Relaxed structures from a DFT study of these cases:
- an O vacancy with 2 N in place of 2 O beside it near the interface of amorphous Al2O3 on amorphous InGaZnO4
- an O vacancy near the interface of amorphous Al2O3 on amorphous InGaZnO4

They can include metastable forms and reference structures, such as a clean host or a free molecule. Learned potentials proposed many of the starting structures, and made any amorphous part.

A periodic cell (Al52Ga20In20N2O155Zn20), relaxed in r2SCAN:
269
Lattice="11 0 0 0 11 0 0 0 25.6374" pbc="T T T"
O 7.594 9.494 0.236
Ga 8.287 3.734 0.331
O 0.289 9.917 0.255
In 2.578 3.928 0.507
Zn 6.885 0.253 0.601
O 5.713 7.18 0.643
Zn 3.63 0.497 0.683
Ga 5.7 5.294 1.102
O 8.979 5.304 1.099
In 3.584 7.5 1.08
O 1.393 7.701 1.12
In 9.421 9.081 1.106
O 5.883 3.222 1.174
In 10.959 6.126 1.175
O 3.844 5.379 1.307
O 3.102 2.176 1.614
O 9.062 2.628 1.615
O 3.355 9.738 1.554
Zn 10.959 2.862 1.659
O 0.425 0.952 1.774
Zn 1.489 9.616 1.854
O 5.633 0.282 2.139
O 0.932 4.427 2.168
Ga 5.794 2.055 2.545
O 9.672 7.493 2.55
O 8.864 10.514 2.593
O 6.411 5.531 2.883
Zn 8.466 5.751 2.975
O 4.366 7.673 3.09
Ga 10.44 0.269 3.163
Ga 2.868 1.96 3.408
In 4.372 9.854 3.418
Zn 8.819 2.778 3.533
O 0.451 9.668 3.519
O 1.106 6.664 3.668
O 7.151 1.903 3.789
O 4.614 2.622 3.88
Ga 1.362 4.814 3.95
Zn 5.037 4.637 4.022
Ga 10.784 7.911 3.982
O 2.946 0.276 4.089
Zn 2.929 7.063 4.248
O 1.656 2.93 4.344
O 9.305 4.461 4.266
In 6.09 7.303 4.326
In 7.581 10.865 4.337
O 6.152 9.381 4.361
O 3.226 5.127 4.542
O 10.076 1.406 4.551
Zn 1.687 10.1 5.024
O 7.969 6.853 5.056
O 3.037 8.753 5.139
Ga 5.699 2.301 5.507
O 6.212 4.09 5.527
Zn 0.062 2.855 5.618
O 0.816 4.805 5.834
O 10.709 8.011 5.779
O 8.879 10.055 5.763
O 6.638 0.837 6.03
In 8.253 4.918 5.989
O 5.114 6.727 6.141
In 2.758 3.915 6.304
O 4.091 2.194 6.532
Zn 0.305 6.408 6.739
In 8.751 8.151 6.713
O 0.951 10.619 6.747
In 9.905 0.462 6.887
In 3.9 8.172 6.955
Zn 2.719 0.804 7.072
O 9.655 2.595 7.076
O 1.433 2.449 7.154
O 4.191 10.27 7.326
O 9.434 6.157 7.413
Zn 5.606 5.325 7.459
O 1.793 7.505 7.622
In 6.391 10.706 7.735
O 7.368 4.416 7.838
O 7.021 8.668 7.834
O 3.94 4.404 7.949
Ga 0.858 9.113 7.865
O 8.386 0.339 8.385
In 7.979 2.511 8.531
Ga 4.332 2.63 8.504
O 10.148 8.82 8.502
O 5.985 1.803 8.623
In 0.178 3.044 8.753
O 3.28 1.07 9.053
Zn 8.495 5.485 9.061
O 4.164 8.189 9.069
O 10.882 0.972 9.183
Ga 3.854 10.096 9.215
O 1.942 9.65 9.346
O 5.879 5.984 9.421
Zn 2.259 7.479 9.619
O 9.388 3.781 9.669
In 6.261 8.048 9.696
O 5.654 10.273 9.843
Zn 1.565 0.475 9.919
O 1.549 3.874 10.059
Ga 9.956 7.872 10.116
O 4.412 3.326 10.346
O 8.3 6.998 10.295
In 9.349 0.168 10.358
Zn 5.966 1.188 10.519
Ga 4.67 5.15 10.491
O 0.472 6.923 10.48
O 7.874 1.66 10.623
O 3.151 6.273 10.845
Ga 2.775 2.954 11.159
O 9.676 9.332 11.27
O 2.091 1.313 11.551
In 9.022 3.017 11.71
In 1.143 5.303 11.694
O 3.376 9.233 11.857
O 5.893 8.082 11.97
Zn 7.415 6.32 12.104
Ga 4.174 7.251 12.133
O 5.058 1.234 12.168
O 10.125 0.979 12.263
O 10.82 3.71 12.344
O 5.238 5.581 12.268
O 2.702 4.04 12.636
O 7.846 4.526 12.554
Zn 4.684 10.394 12.559
Ga 0.855 1.202 12.864
Ga 9.709 9.006 13.085
O 8.239 7.844 13.332
Ga 2.179 9.038 13.28
O 7.923 2.084 13.535
Zn 4.407 4.204 13.522
O 3.048 7.302 13.543
O 0.405 8.307 13.509
Ga 6.147 1.452 13.639
O 0.345 5.661 13.73
Ga 6.593 8.624 13.673
O 1.508 10.747 13.798
N 6.177 10.466 14.002
Al 10.91 4 14.12
Al 7.536 3.836 14.177
O 0.564 2.28 14.345
O 9.527 10.15 14.521
N 5.695 3.074 14.603
In 9.476 1.255 14.726
Al 0.432 7.035 14.749
O 9.287 3.685 14.948
O 7.32 5.47 15.026
O 3.042 9.24 15.076
O 5.71 7.696 15.219
Al 3.515 7.524 15.314
O 4.058 5.748 15.371
Al 1.906 10.486 15.548
O 2.988 3.46 15.739
O 9.91 7.401 15.71
Al 6.773 10.46 15.73
Al 5.755 5.895 15.829
O 1.823 6.821 15.787
Al 1.348 2.533 16.048
O 0.598 4.25 15.966
Al 2.376 5.102 16.038
Al 8.499 6.366 16.037
O 7.889 0.7 16.14
Al 9.72 9.202 16.054
O 2.269 1.053 16.168
Al 4.681 3.123 16.236
O 7.906 9.055 16.237
O 0.422 9.763 16.322
O 10.55 1.902 16.63
Al 9.783 3.57 16.758
O 5.513 9.845 16.827
O 5.66 4.465 16.993
Al 6.469 8.325 16.995
O 8.973 5.157 17.212
O 6.994 6.62 17.214
O 3.957 7.714 17.286
O 8.035 2.924 17.386
O 4.478 2.018 17.639
O 2.706 10.272 17.639
Al 7.268 4.429 17.691
Al 7.923 1.254 17.808
O 2.495 5.244 17.813
Al 4.146 9.391 17.82
Al 2.795 1.179 17.955
O 1.61 2.616 18.015
Al 0.969 9.672 18.028
Al 2.711 6.911 18.318
O 10.388 3.575 18.538
O 1.393 8.049 18.526
O 10.156 9.149 18.494
O 6.539 0.546 18.612
Al 10.927 1.812 18.624
Al 1.189 4.332 18.677
O 9.316 0.892 18.799
O 6.747 8.539 18.753
O 0.798 0.21 18.865
O 0.173 5.82 18.879
Al 9.521 5.128 19.23
Al 7.288 6.887 19.236
Al 5.212 1.616 19.318
Al 10.747 7.52 19.26
O 7.499 4.92 19.354
O 9.015 6.92 19.364
O 4.545 9.422 19.605
Al 9.505 10.356 19.645
O 3.477 1.012 19.666
Al 6.387 10.034 19.797
O 3.445 6.786 19.922
O 5.944 6.479 20.343
O 0.495 1.967 20.434
O 6.048 2.896 20.356
O 1.904 4.284 20.355
O 8.012 10.194 20.493
Al 0.942 0.24 20.729
Al 4.821 7.847 20.728
O 5.591 0.462 20.819
Al 6.152 4.708 20.797
O 2.131 9.885 20.85
Al 3.796 10.653 20.848
O 9.81 4.769 20.945
O 0.175 7.551 20.984
Al 2.961 5.536 21.068
O 10.442 10.383 21.102
O 6.177 8.87 21.449
Al 1.312 3.042 21.493
O 4.392 4.619 21.611
Al 6.616 1.738 21.775
Al 0.08 5.852 21.83
Al 1.704 8.251 21.786
O 3.602 8.233 22.016
Al 7.607 9.66 22.126
O 8.291 2.388 22.227
O 1.834 6.311 22.176
O 7.215 4.914 22.288
Al 8.904 4.246 22.396
O 0.989 0.527 22.544
O 2.716 2.48 22.481
O 0.438 4.002 22.652
O 3.886 10.992 22.685
Al 4.151 3.421 22.907
Al 10.608 10.277 22.896
O 6.992 0.149 22.966
O 9.057 9.103 22.995
O 5.645 2.498 23.071
O 9.79 5.995 23.078
Al 2.481 0.873 23.308
O 0.784 8.905 23.282
O 5.036 6.44 23.588
Al 4.152 7.904 23.639
Al 6.591 5.774 23.725
Al 5.355 10.835 23.678
Al 9.274 7.498 23.785
Al 8.72 1.753 23.854
O 9.997 0.546 24.192
O 9.324 3.567 24.203
O 7.581 7.185 24.205
O 5.37 9.14 24.236
Al 0.112 3.924 24.351
O 4.065 3.502 24.671
O 2.832 8.042 24.758
O 2.181 0.527 24.969
Al 5.727 2.685 24.991
Al 1.052 8.403 25.022
O 5.19 0.853 25.122
O 6.696 4.606 25.089
O 7.506 1.968 25.151
O 1.004 5.144 25.22
O 10.268 7.683 25.24
Al 6.564 8.243 25.215
O 0.59 2.563 25.359
Al 0.477 0.737 25.531

A periodic cell (Al52Ga20In20N2O155Zn20, charge +1, net moment 1 μB), relaxed in r2SCAN:
269
Lattice="11 0 0 0 11 0 0 0 25.6374" pbc="T T T"
O 7.575 9.496 0.214
O 0.278 9.929 0.242
Ga 8.286 3.753 0.314
In 2.57 3.955 0.491
Zn 6.911 0.263 0.619
O 5.703 7.197 0.649
Zn 3.547 0.54 0.66
Ga 5.693 5.311 1.085
O 8.971 5.326 1.091
In 3.574 7.515 1.067
O 1.386 7.725 1.125
In 9.409 9.088 1.064
O 5.854 3.226 1.166
In 10.949 6.149 1.177
O 3.838 5.393 1.303
O 3.082 2.204 1.617
O 9.073 2.654 1.6
Zn 10.975 2.893 1.638
O 3.357 9.793 1.553
O 0.419 0.975 1.746
Zn 1.48 9.64 1.841
O 0.931 4.461 2.185
O 5.822 0.266 2.298
O 9.652 7.532 2.548
O 8.842 10.562 2.51
Ga 5.83 2.094 2.556
O 6.403 5.554 2.872
Zn 8.457 5.793 2.959
Ga 10.413 0.291 3.109
O 4.319 7.693 3.088
Ga 2.863 2.008 3.413
In 4.333 9.871 3.431
Zn 8.86 2.854 3.513
O 0.438 9.713 3.514
O 1.065 6.713 3.703
O 7.189 2.022 3.803
O 4.617 2.654 3.872
Zn 5.021 4.66 3.991
Ga 1.367 4.865 3.96
Ga 10.744 7.975 3.989
O 2.938 0.324 4.081
In 7.43 10.876 4.146
O 9.331 4.528 4.268
Zn 2.876 7.133 4.252
In 6.037 7.295 4.33
O 1.684 2.991 4.384
O 10.134 1.442 4.517
O 6.057 9.361 4.452
O 3.238 5.202 4.55
O 7.936 6.889 5.044
Zn 1.672 10.188 5.025
O 3.018 8.823 5.154
Ga 5.712 2.361 5.493
O 6.201 4.153 5.519
O 8.768 10.024 5.568
Zn 0.112 2.958 5.671
O 10.68 8.103 5.796
O 6.57 0.822 5.914
O 0.856 4.877 5.862
In 8.221 4.958 5.965
O 5.176 6.818 6.243
In 2.802 3.993 6.321
In 9.833 0.509 6.526
O 4.128 2.261 6.571
Zn 0.297 6.487 6.711
In 8.694 8.19 6.66
O 0.905 10.713 6.734
O 9.711 2.6 7.044
In 3.903 8.262 6.951
Zn 2.726 0.92 7.185
O 1.482 2.519 7.205
O 9.419 6.227 7.378
O 4.203 10.363 7.409
Zn 5.644 5.423 7.579
O 1.796 7.599 7.607
In 6.375 10.753 7.645
O 7.393 4.413 7.839
Ga 0.885 9.226 7.873
O 3.975 4.493 7.955
O 7.11 8.775 8.003
O 8.425 0.355 8.134
In 8.075 2.495 8.494
Ga 4.441 2.744 8.503
O 6.068 1.79 8.569
O 10.204 8.946 8.618
In 0.259 2.979 8.856
Zn 8.58 5.43 9.022
O 4.201 8.234 9.069
O 3.357 1.221 9.202
O 1.991 9.749 9.321
Ga 3.865 10.156 9.288
O 10.907 0.988 9.416
Zn 2.401 7.388 9.539
O 6.049 6.032 9.57
O 9.416 3.672 9.706
In 6.258 8.088 9.802
In 9.315 10.841 9.977
Zn 1.593 0.481 10.072
Ga 10.208 7.806 10.12
O 5.604 10.306 10.056
O 1.686 3.618 10.216
O 4.707 3.435 10.319
O 8.713 6.771 10.372
O 0.723 6.851 10.447
Zn 6.059 1.29 10.489
O 8 1.398 10.584
Ga 4.943 5.201 10.773
O 3.355 6.269 10.865
Ga 3.199 2.665 11.214
O 9.686 9.258 11.262
O 2.149 1.22 11.706
In 1.422 5.161 11.655
In 9.013 2.792 11.778
O 3.359 9.321 11.817
O 4.889 1.387 11.983
Zn 8.852 5.744 12.048
O 5.86 8.27 12.005
Ga 4.079 7.485 12.094
Zn 5.057 10.253 12.194
O 10.377 4.377 12.343
O 3.019 3.979 12.484
O 7.641 4.293 12.454
O 10.129 1.159 12.642
O 5.311 5.865 12.604
Ga 0.937 1.254 13.026
Ga 9.663 8.774 13.034
O 8.412 7.336 13.235
O 0.464 8.249 13.311
Ga 2.209 9.189 13.283
Ga 6.547 7.104 13.453
Ga 5.81 1.706 13.56
O 3.011 7.403 13.556
O 7.73 1.994 13.664
Zn 4.297 4.439 13.769
O 1.029 5.474 13.814
O 1.369 10.733 13.945
N 5.843 10.809 13.958
Al 10.886 4.147 14.114
O 0.815 2.632 14.194
Al 7.452 3.825 14.183
Al 0.736 7.01 14.546
O 9.362 9.883 14.462
In 9.349 1.035 14.68
N 5.584 3.194 14.659
O 9.223 3.882 14.835
O 7.19 5.581 14.967
O 3.129 9.331 15.058
O 5.66 7.597 15.159
Al 3.577 7.579 15.318
O 3.998 5.734 15.379
O 10.184 7.175 15.416
Al 6.414 10.651 15.646
Al 1.91 10.446 15.668
O 2.896 3.498 15.773
O 1.889 6.944 15.85
Al 8.601 6.447 15.853
Al 9.823 8.917 15.9
Al 1.27 2.584 15.989
Al 2.262 5.155 16.009
Al 5.646 5.858 16.021
O 0.466 4.306 16.058
O 7.878 0.329 16.2
O 2.136 1.069 16.196
O 10.424 1.916 16.345
Al 4.555 3.102 16.29
O 8.195 8.218 16.28
O 0.386 9.667 16.341
Al 9.7 3.609 16.654
O 5.554 9.712 16.779
O 5.578 4.351 17.05
Al 6.586 8.236 16.997
O 8.815 5.2 17.112
O 7.943 2.861 17.212
O 3.942 7.698 17.269
O 6.618 6.504 17.436
O 4.356 1.933 17.631
O 2.681 10.215 17.57
Al 7.22 4.4 17.678
Al 7.897 1.203 17.758
O 2.429 5.25 17.793
Al 4.141 9.348 17.81
Al 2.63 1.137 17.996
O 1.47 2.627 18
Al 0.903 9.624 18.071
Al 2.681 6.908 18.286
O 10.232 3.539 18.474
O 6.48 0.552 18.575
Al 1.109 4.351 18.622
O 1.357 8.012 18.57
O 10.164 9.132 18.613
O 9.31 0.866 18.745
Al 10.872 1.84 18.691
O 6.833 8.594 18.736
O 0.851 0.251 18.811
O 0.069 5.786 18.86
Al 7.22 6.866 19.207
Al 5.134 1.586 19.314
Al 9.433 5.088 19.265
Al 10.683 7.483 19.3
O 7.492 4.808 19.366
O 8.944 6.875 19.401
O 4.536 9.396 19.574
O 3.395 0.979 19.689
Al 9.444 10.351 19.668
Al 6.37 10.029 19.794
O 3.436 6.77 19.894
O 1.854 4.283 20.313
O 0.443 1.962 20.447
O 5.979 2.856 20.362
O 5.929 6.448 20.35
O 7.964 10.293 20.535
Al 0.938 0.232 20.718
Al 4.803 7.815 20.717
O 5.535 0.43 20.802
Al 6.128 4.672 20.781
O 2.097 9.852 20.828
Al 3.769 10.611 20.858
O 9.8 4.715 20.963
Al 2.937 5.516 21.028
O 0.128 7.508 21.014
O 10.424 10.402 21.087
O 6.171 8.848 21.415
Al 1.296 3.05 21.474
O 4.363 4.606 21.599
Al 6.571 1.705 21.77
Al 0.07 5.813 21.847
Al 1.677 8.221 21.773
O 3.591 8.24 21.997
Al 7.567 9.658 22.137
O 8.246 2.37 22.224
O 1.836 6.304 22.157
O 7.176 4.891 22.287
Al 8.855 4.223 22.392
O 0.977 0.516 22.526
O 2.7 2.473 22.453
O 0.472 4.02 22.657
O 3.862 10.979 22.698
Al 4.129 3.413 22.896
Al 10.59 10.274 22.879
O 6.941 0.139 22.978
O 9.037 9.103 22.98
O 5.607 2.462 23.083
O 9.772 5.97 23.09
Al 2.461 0.879 23.287
O 0.766 8.901 23.269
O 5.011 6.437 23.597
Al 4.129 7.904 23.624
Al 6.569 5.775 23.713
Al 5.319 10.839 23.713
Al 8.693 1.748 23.848
Al 9.261 7.491 23.765
O 9.98 0.549 24.18
O 9.308 3.558 24.185
O 7.564 7.187 24.186
O 5.347 9.134 24.228
Al 0.093 3.948 24.341
O 4.044 3.495 24.664
O 2.816 8.053 24.753
O 2.145 0.546 24.946
Al 5.704 2.675 24.996
Al 1.038 8.413 25.009
O 6.687 4.616 25.091
O 5.176 0.837 25.186
O 7.49 1.97 25.155
O 0.985 5.162 25.226
O 10.258 7.687 25.225
Al 6.547 8.243 25.199
O 0.573 2.584 25.344
Al 0.442 0.755 25.505

A periodic cell (Al52Ga20In20N2O155Zn20, charge +1, net moment 1 μB), relaxed in r2SCAN:
269
Lattice="11 0 0 0 11 0 0 0 25.6374" pbc="T T T"
O 7.555 9.487 0.203
O 0.261 9.911 0.206
Ga 8.273 3.744 0.305
In 2.551 3.942 0.495
Zn 6.894 0.258 0.606
Zn 3.529 0.54 0.649
O 5.69 7.191 0.647
In 3.56 7.512 1.042
In 9.392 9.078 1.048
Ga 5.672 5.301 1.079
O 8.959 5.31 1.096
O 1.372 7.713 1.104
O 5.824 3.209 1.159
In 10.939 6.13 1.171
O 3.818 5.39 1.292
O 3.341 9.793 1.547
O 3.064 2.19 1.63
O 9.05 2.64 1.596
Zn 10.955 2.875 1.618
O 0.389 0.953 1.723
Zn 1.46 9.639 1.808
O 0.925 4.435 2.179
O 5.818 0.256 2.301
O 9.651 7.523 2.529
O 8.827 10.546 2.506
Ga 5.817 2.084 2.555
O 6.388 5.534 2.862
Zn 8.45 5.783 2.965
Ga 10.399 0.276 3.103
O 4.308 7.688 3.069
Ga 2.86 1.995 3.43
In 4.305 9.861 3.431
Zn 8.858 2.835 3.511
O 0.439 9.704 3.499
O 1.058 6.682 3.68
O 7.173 2.017 3.812
O 4.617 2.637 3.885
Zn 5.028 4.639 3.998
Ga 1.364 4.839 3.966
Ga 10.753 7.961 3.959
O 2.926 0.315 4.117
In 7.407 10.867 4.141
Zn 2.87 7.104 4.223
O 9.352 4.506 4.265
In 6.022 7.282 4.307
O 1.675 2.978 4.396
O 10.133 1.433 4.514
O 6.032 9.354 4.459
O 3.243 5.181 4.555
O 7.931 6.852 4.989
Zn 1.642 10.164 5.043
O 2.981 8.789 5.134
Ga 5.741 2.356 5.503
O 6.217 4.157 5.532
O 8.764 10.02 5.539
Zn 0.145 2.95 5.7
O 10.672 8.095 5.764
O 0.888 4.889 5.889
O 6.631 0.84 5.962
In 8.256 4.938 5.965
O 5.161 6.795 6.221
In 2.842 4.016 6.362
In 9.81 0.508 6.509
O 4.172 2.285 6.59
In 8.68 8.164 6.58
Zn 0.317 6.514 6.713
O 0.887 10.72 6.754
In 3.909 8.267 6.917
Zn 2.768 0.93 7.146
O 9.749 2.603 7.074
O 1.524 2.542 7.237
O 4.198 10.364 7.329
O 9.43 6.242 7.364
Zn 5.683 5.395 7.536
O 1.774 7.638 7.649
In 6.432 10.741 7.68
O 7.438 4.413 7.843
O 7.141 8.722 7.922
O 4.028 4.478 8.019
Ga 0.912 9.287 7.956
O 8.489 0.361 8.173
In 8.111 2.504 8.549
Ga 4.483 2.722 8.562
O 6.112 1.829 8.666
O 10.256 9.033 8.751
In 0.269 3.02 8.856
Zn 8.594 5.478 9.026
O 4.22 8.244 9.032
O 3.387 1.207 9.144
Ga 3.925 10.189 9.216
O 2.057 9.789 9.37
O 0.005 1.071 9.565
O 6.122 6.039 9.56
Zn 2.437 7.434 9.553
O 9.446 3.721 9.742
In 6.271 8.112 9.751
O 5.733 10.292 9.806
In 9.416 10.873 10.03
Zn 1.718 0.523 10.136
O 1.572 3.899 10.225
Ga 10.233 7.894 10.241
O 4.623 3.439 10.444
O 8.793 6.779 10.411
Zn 6.145 1.173 10.556
O 8.094 1.422 10.612
O 0.809 7.072 10.642
Ga 4.996 5.228 10.749
O 3.412 6.297 10.841
Ga 2.945 3.014 11.155
O 9.708 9.31 11.399
O 2.255 1.415 11.722
In 9.125 2.831 11.784
In 1.396 5.434 11.844
O 3.384 9.336 11.901
O 5.875 8.266 12
Zn 8.879 5.776 12.098
Ga 4.099 7.507 12.082
O 5.216 1.089 12.157
O 10.471 4.522 12.446
O 7.739 4.262 12.488
O 2.855 4.136 12.603
O 5.349 5.821 12.59
Zn 5.064 10.158 12.559
O 10.219 1.223 12.655
Ga 1.027 1.342 13.037
Ga 9.628 8.793 13.172
O 8.413 7.34 13.278
Ga 2.14 9.106 13.296
Ga 6.56 7.061 13.437
O 2.984 7.332 13.507
O 0.385 8.224 13.573
Zn 4.34 4.339 13.725
Ga 5.996 1.516 13.776
O 7.847 1.98 13.821
O 1.382 10.757 13.875
Al 7.515 3.795 14.214
Al 10.889 4.198 14.207
O 0.977 5.593 14.224
N 6.109 10.629 14.199
O 0.81 2.678 14.259
O 9.204 9.903 14.558
In 9.484 1.041 14.723
N 5.605 3.141 14.659
O 9.264 3.873 14.897
O 7.194 5.567 14.952
Al 0.532 7.138 14.98
O 3.087 9.298 15.019
O 5.568 7.532 15.107
Al 3.594 7.564 15.241
O 3.954 5.711 15.351
Al 7.054 10.063 15.649
Al 1.914 10.479 15.602
O 2.893 3.493 15.78
Al 2.235 5.164 15.942
Al 5.63 5.745 15.928
O 9.986 7.362 15.857
Al 1.285 2.583 16.049
O 1.948 7.056 16.036
Al 8.373 6.546 16.119
O 2.18 1.081 16.171
O 7.819 8.446 16.192
Al 4.544 3.056 16.28
O 0.471 4.27 16.257
Al 9.621 9.202 16.301
O 0.378 9.768 16.287
O 10.471 1.892 16.406
O 8.296 0 16.49
Al 9.708 3.57 16.694
O 5.598 9.802 16.709
O 5.565 4.324 17.046
Al 6.174 8.136 17.02
O 7.917 2.746 17.188
O 8.773 5.112 17.161
O 6.726 6.462 17.299
O 4.13 7.776 17.278
O 2.674 10.239 17.548
O 4.354 1.937 17.658
Al 7.197 4.266 17.696
Al 7.922 1.114 17.818
O 2.463 5.268 17.751
Al 4.197 9.505 17.757
Al 2.66 1.16 17.991
O 1.482 2.591 18.031
Al 0.93 9.669 17.991
Al 2.671 6.969 18.142
O 10.028 9.161 18.355
O 10.21 3.506 18.506
Al 1.103 4.367 18.511
O 1.31 8.056 18.516
O 6.47 0.521 18.599
Al 10.87 1.834 18.739
O 6.656 8.491 18.729
O 0.795 0.211 18.833
O 0.042 5.787 18.765
O 9.297 0.918 18.883
Al 9.414 5.08 19.194
Al 7.181 6.818 19.184
Al 10.662 7.47 19.188
Al 5.132 1.573 19.324
O 8.913 6.89 19.276
O 7.443 4.806 19.352
O 4.497 9.452 19.552
Al 9.446 10.328 19.63
O 3.381 0.98 19.693
O 3.39 6.811 19.801
Al 6.336 9.995 19.779
O 1.812 4.295 20.247
O 5.878 6.423 20.324
O 5.961 2.856 20.355
O 0.45 1.929 20.476
O 7.961 10.162 20.476
Al 4.76 7.82 20.646
Al 0.922 0.199 20.725
O 5.532 0.43 20.812
Al 6.081 4.665 20.783
O 2.094 9.84 20.823
O 9.749 4.756 20.912
Al 2.9 5.537 20.931
O 0.085 7.52 20.913
Al 3.756 10.616 20.855
O 10.424 10.317 21.049
Al 1.288 3.079 21.436
O 6.116 8.84 21.402
O 4.305 4.609 21.566
Al 1.647 8.207 21.72
Al 6.549 1.709 21.77
Al 0.023 5.833 21.778
O 3.567 8.196 21.962
O 1.787 6.306 22.074
Al 7.534 9.631 22.11
O 8.227 2.372 22.209
O 7.148 4.888 22.275
O 2.659 2.472 22.445
Al 8.84 4.234 22.363
O 0.947 0.452 22.535
O 0.42 4.023 22.614
O 3.839 10.976 22.692
Al 4.088 3.424 22.885
Al 10.559 10.23 22.862
O 6.926 0.126 22.954
O 9.747 5.979 23.047
O 9.002 9.088 22.968
O 5.577 2.477 23.069
O 0.721 8.84 23.235
Al 2.428 0.872 23.275
O 4.983 6.409 23.61
Al 4.111 7.883 23.591
Al 6.547 5.76 23.71
Al 5.302 10.824 23.696
Al 8.679 1.75 23.832
Al 9.237 7.481 23.756
O 9.949 0.533 24.161
O 9.287 3.565 24.17
O 7.542 7.172 24.179
O 5.329 9.116 24.205
Al 0.078 3.942 24.31
O 4.014 3.484 24.658
O 2.799 8.046 24.727
O 2.127 0.549 24.939
Al 5.681 2.67 24.984
Al 1.017 8.386 24.982
O 7.472 1.967 25.138
O 6.668 4.605 25.091
O 5.162 0.825 25.171
O 0.969 5.147 25.21
O 10.234 7.666 25.216
Al 6.526 8.234 25.188
O 0.541 2.572 25.32
Al 0.415 0.741 25.479
